Relaxed structures from a DFT study of SiOC(CH3)(CHC(CH3)(O)) adsorbed on Si-terminated NiSi2(111)

They can include metastable forms and reference structures, such as a clean host or a free molecule. Learned potentials proposed many of the starting structures, and made any amorphous part.

A slab (C5H7Ni36O2Si73), relaxed in rev-vdW-DF2 with the first 54 atoms held:
123
Lattice="11.5344 0 0 -5.7672 9.9891 0 0 0 27.5" pbc="T T F"
Si 0 2.22 6
Si 3.845 2.22 6
Si 7.69 2.22 6
Si -1.922 5.55 6
Si 1.922 5.55 6
Si 5.767 5.55 6
Si -3.845 8.879 6
Si 0 8.879 6
Si 3.845 8.879 6
Ni 1.922 1.11 6.785
Ni 5.767 1.11 6.785
Ni 9.612 1.11 6.785
Ni 0 4.44 6.785
Ni 3.845 4.44 6.785
Ni 7.69 4.44 6.785
Ni -1.922 7.769 6.785
Ni 1.922 7.769 6.785
Ni 5.767 7.769 6.785
Si 0 0 7.57
Si 3.845 0 7.57
Si 7.69 0 7.57
Si -1.922 3.33 7.57
Si 1.922 3.33 7.57
Si 5.767 3.33 7.57
Si -3.845 6.659 7.57
Si 0 6.659 7.57
Si 3.845 6.659 7.57
Si 1.922 1.11 9.139
Si 5.767 1.11 9.139
Si 9.612 1.11 9.139
Si 0 4.44 9.139
Si 3.845 4.44 9.139
Si 7.69 4.44 9.139
Si -1.922 7.769 9.139
Si 1.922 7.769 9.139
Si 5.767 7.769 9.139
Ni 0 0 9.924
Ni 3.845 0 9.924
Ni 7.69 0 9.924
Ni -1.922 3.33 9.924
Ni 1.922 3.33 9.924
Ni 5.767 3.33 9.924
Ni -3.845 6.659 9.924
Ni 0 6.659 9.924
Ni 3.845 6.659 9.924
Si 0 2.22 10.709
Si 3.845 2.22 10.709
Si 7.69 2.22 10.709
Si -1.922 5.55 10.709
Si 1.922 5.55 10.709
Si 5.767 5.55 10.709
Si -3.845 8.879 10.709
Si 0 8.879 10.709
Si 3.845 8.879 10.709
Si -1.893 3.306 12.278
Si 1.957 3.327 12.277
Si 5.795 3.313 12.283
Si -3.818 6.642 12.284
Si 0.027 6.634 12.271
Si 3.881 6.654 12.274
Si -5.727 9.972 12.28
Si -1.89 9.969 12.284
Si 1.961 9.953 12.282
Ni 0.037 2.21 13.046
Ni 7.724 2.181 13.033
Ni 5.789 5.536 13.049
Ni 0.034 8.835 13.047
Ni 3.87 2.212 13.053
Ni -1.889 5.524 13.06
Ni 1.961 5.555 13.061
Ni -3.81 8.857 13.057
Ni 3.895 8.861 13.084
Si 5.797 1.076 13.794
Si 0.046 4.428 13.841
Si 7.711 4.407 13.808
Si 1.955 1.086 13.858
Si 9.652 1.097 13.863
Si 3.877 4.429 13.858
Si -1.889 7.744 13.867
Si 5.817 7.742 13.902
Si 1.965 7.77 13.901
Si 7.736 2.149 15.446
Si 0.088 2.191 15.428
Si -1.891 5.491 15.444
Si 1.98 5.561 15.449
Si 3.885 2.204 15.463
Si 5.823 5.518 15.467
Si 0.033 8.825 15.455
Si -3.778 8.861 15.455
Si 3.938 8.852 15.498
Ni 5.777 1.048 16.037
Ni 7.704 4.346 16.063
Ni 0.071 4.426 16.133
Ni 1.978 1.084 16.168
Ni 9.7 1.093 16.155
Ni 3.888 4.431 16.151
Ni -1.89 7.697 16.169
Ni 5.867 7.723 16.224
Ni 1.989 7.796 16.216
Si -1.844 3.312 16.941
Si 1.972 3.313 16.886
Si 0.057 6.643 16.907
Si 3.901 6.643 16.914
Si -1.859 9.946 16.908
Si -5.705 9.966 16.934
Si 7.729 0.093 16.993
Si 5.809 3.239 16.959
Si -3.774 6.541 17.034
Si 8.372 4.62 18.429
O 7.614 0.621 18.602
C 5.997 3.198 18.971
H 5.17 5.204 19.204
O 7.331 3.644 19.287
H 0.181 8.601 19.271
C 6.473 0.686 19.366
H 3.975 3.9 19.4
C 5.758 1.823 19.519
C 5.018 4.188 19.599
C 0.357 9.384 20.031
H 4.878 1.732 20.163
H 5.186 4.207 20.688
H 1.199 9.039 20.653
H -0.54 9.476 20.655

A slab (C5H7Ni36O2Si73), relaxed in rev-vdW-DF2 with the first 54 atoms held:
123
Lattice="11.5344 0 0 -5.7672 9.9891 0 0 0 27.5" pbc="T T F"
Si 0 2.22 6
Si 3.845 2.22 6
Si 7.69 2.22 6
Si -1.922 5.55 6
Si 1.922 5.55 6
Si 5.767 5.55 6
Si -3.845 8.879 6
Si 0 8.879 6
Si 3.845 8.879 6
Ni 1.922 1.11 6.785
Ni 5.767 1.11 6.785
Ni 9.612 1.11 6.785
Ni 0 4.44 6.785
Ni 3.845 4.44 6.785
Ni 7.69 4.44 6.785
Ni -1.922 7.769 6.785
Ni 1.922 7.769 6.785
Ni 5.767 7.769 6.785
Si 0 0 7.57
Si 3.845 0 7.57
Si 7.69 0 7.57
Si -1.922 3.33 7.57
Si 1.922 3.33 7.57
Si 5.767 3.33 7.57
Si -3.845 6.659 7.57
Si 0 6.659 7.57
Si 3.845 6.659 7.57
Si 1.922 1.11 9.139
Si 5.767 1.11 9.139
Si 9.612 1.11 9.139
Si 0 4.44 9.139
Si 3.845 4.44 9.139
Si 7.69 4.44 9.139
Si -1.922 7.769 9.139
Si 1.922 7.769 9.139
Si 5.767 7.769 9.139
Ni 0 0 9.924
Ni 3.845 0 9.924
Ni 7.69 0 9.924
Ni -1.922 3.33 9.924
Ni 1.922 3.33 9.924
Ni 5.767 3.33 9.924
Ni -3.845 6.659 9.924
Ni 0 6.659 9.924
Ni 3.845 6.659 9.924
Si 0 2.22 10.709
Si 3.845 2.22 10.709
Si 7.69 2.22 10.709
Si -1.922 5.55 10.709
Si 1.922 5.55 10.709
Si 5.767 5.55 10.709
Si -3.845 8.879 10.709
Si 0 8.879 10.709
Si 3.845 8.879 10.709
Si -1.885 3.312 12.283
Si 1.959 3.305 12.283
Si 5.803 3.315 12.278
Si -3.807 6.643 12.274
Si 0.029 6.642 12.285
Si 3.871 6.634 12.28
Si -5.739 9.964 12.272
Si -1.894 9.981 12.274
Si 1.948 9.973 12.282
Ni 0.041 2.185 13.046
Ni 1.952 5.517 13.049
Ni 5.803 5.538 13.045
Ni 0.017 8.869 13.043
Ni 3.888 2.207 13.081
Ni 7.724 2.203 13.054
Ni -1.886 5.533 13.064
Ni -3.812 8.864 13.053
Ni 3.877 8.852 13.054
Si 9.65 1.089 13.84
Si 0.04 4.404 13.84
Si 1.94 7.741 13.81
Si 5.805 7.75 13.85
Si 1.965 1.092 13.865
Si 5.813 1.09 13.883
Si 3.881 4.429 13.872
Si 7.723 4.423 13.859
Si -1.89 7.751 13.858
Si 7.755 2.212 15.442
Si 5.848 5.516 15.43
Si -3.797 8.845 15.437
Si 3.883 8.828 15.434
Si 0.042 8.868 15.446
Si 0.051 2.163 15.453
Si 3.923 2.193 15.492
Si -1.852 5.517 15.481
Si 1.972 5.495 15.496
Ni 9.659 1.055 16.13
Ni 0.056 4.371 16.105
Ni 1.934 7.717 16.066
Ni 5.813 7.736 16.149
Ni 1.991 1.064 16.159
Ni 5.851 1.088 16.2
Ni 3.922 4.432 16.159
Ni 7.753 4.416 16.163
Ni -1.879 7.749 16.152
Si -1.867 3.269 16.901
Si 5.829 3.317 16.924
Si -3.803 6.642 16.89
Si -5.715 9.963 16.904
Si -1.855 9.955 16.917
Si 2.002 3.252 16.983
Si 0.053 6.653 16.962
Si 3.869 6.66 16.98
Si 1.994 9.942 16.972
Si 2.593 8.127 18.432
O 2.101 3.275 18.682
H -0.031 4.481 18.68
C 0.339 6.569 18.998
C 0.752 5.15 19.052
C 1.95 4.544 19.241
O 1.345 7.503 19.358
H 4.055 4.953 19.454
H -1.741 6.188 19.477
H -1.282 7.912 19.525
C -0.939 6.891 19.752
C 3.126 4.976 20.045
H 2.975 5.97 20.481
H -0.756 6.805 20.835
H 3.256 4.251 20.867

A slab (C5H7Ni36O2Si73), relaxed in rev-vdW-DF2 with the first 54 atoms held:
123
Lattice="11.5344 0 0 -5.7672 9.9891 0 0 0 27.5" pbc="T T F"
Si 0 2.22 6
Si 3.845 2.22 6
Si 7.69 2.22 6
Si -1.922 5.55 6
Si 1.922 5.55 6
Si 5.767 5.55 6
Si -3.845 8.879 6
Si 0 8.879 6
Si 3.845 8.879 6
Ni 1.922 1.11 6.785
Ni 5.767 1.11 6.785
Ni 9.612 1.11 6.785
Ni 0 4.44 6.785
Ni 3.845 4.44 6.785
Ni 7.69 4.44 6.785
Ni -1.922 7.769 6.785
Ni 1.922 7.769 6.785
Ni 5.767 7.769 6.785
Si 0 0 7.57
Si 3.845 0 7.57
Si 7.69 0 7.57
Si -1.922 3.33 7.57
Si 1.922 3.33 7.57
Si 5.767 3.33 7.57
Si -3.845 6.659 7.57
Si 0 6.659 7.57
Si 3.845 6.659 7.57
Si 1.922 1.11 9.139
Si 5.767 1.11 9.139
Si 9.612 1.11 9.139
Si 0 4.44 9.139
Si 3.845 4.44 9.139
Si 7.69 4.44 9.139
Si -1.922 7.769 9.139
Si 1.922 7.769 9.139
Si 5.767 7.769 9.139
Ni 0 0 9.924
Ni 3.845 0 9.924
Ni 7.69 0 9.924
Ni -1.922 3.33 9.924
Ni 1.922 3.33 9.924
Ni 5.767 3.33 9.924
Ni -3.845 6.659 9.924
Ni 0 6.659 9.924
Ni 3.845 6.659 9.924
Si 0 2.22 10.709
Si 3.845 2.22 10.709
Si 7.69 2.22 10.709
Si -1.922 5.55 10.709
Si 1.922 5.55 10.709
Si 5.767 5.55 10.709
Si -3.845 8.879 10.709
Si 0 8.879 10.709
Si 3.845 8.879 10.709
Si -1.895 3.307 12.277
Si 1.95 3.315 12.274
Si 5.789 3.319 12.283
Si -3.818 6.644 12.286
Si 0.04 6.626 12.273
Si 3.874 6.649 12.281
Si -5.733 9.975 12.278
Si -1.889 9.972 12.281
Si 1.962 9.966 12.276
Ni 7.718 2.192 13.042
Ni 0.046 8.838 13.032
Ni 0.025 2.206 13.053
Ni 3.866 2.211 13.053
Ni -1.88 5.524 13.05
Ni 1.964 5.523 13.076
Ni 5.785 5.54 13.053
Ni -3.812 8.867 13.053
Ni 3.883 8.873 13.079
Si 5.794 1.074 13.783
Si 7.715 4.419 13.802
Si -1.883 7.75 13.827
Si 1.944 1.1 13.864
Si 9.642 1.105 13.887
Si 0.038 4.416 13.877
Si 3.89 4.415 13.897
Si 1.966 7.746 13.864
Si 5.808 7.752 13.877
Si -1.862 5.5 15.436
Si 0.057 8.82 15.428
Si -3.776 8.88 15.439
Si 0.057 2.189 15.45
Si 3.885 2.189 15.466
Si 7.734 2.187 15.46
Si 1.995 5.5 15.471
Si 5.818 5.526 15.477
Si 3.921 8.857 15.489
Ni 5.786 1.043 16.023
Ni 7.727 4.396 16.05
Ni -1.861 7.729 16.108
Ni 1.966 1.086 16.173
Ni 9.657 1.112 16.193
Ni 0.053 4.4 16.188
Ni 3.933 4.387 16.214
Ni 1.998 7.725 16.155
Ni 5.843 7.759 16.183
Si 1.978 3.302 16.913
Si 0.047 6.644 16.909
Si 3.922 6.619 16.932
Si -3.771 6.654 16.916
Si -1.852 9.947 16.899
Si -5.724 9.978 16.93
Si 1.934 9.966 16.885
Si 5.897 3.187 16.993
Si -1.937 3.359 17.058
O 7.339 0.096 18.518
Si 8.283 4.947 18.462
C 6.311 3.161 18.969
O 6.807 4.509 19.166
C 7.831 1.006 19.416
H 4.28 3.784 19.43
H 9.771 0.14 19.62
H 4.57 2.02 19.562
C 7.388 2.271 19.553
C 5.004 3.016 19.743
C 8.921 0.43 20.263
H 7.881 2.808 20.373
H 5.193 3.124 20.823
H 2.8 9.502 20.76
H 9.275 1.14 21.02
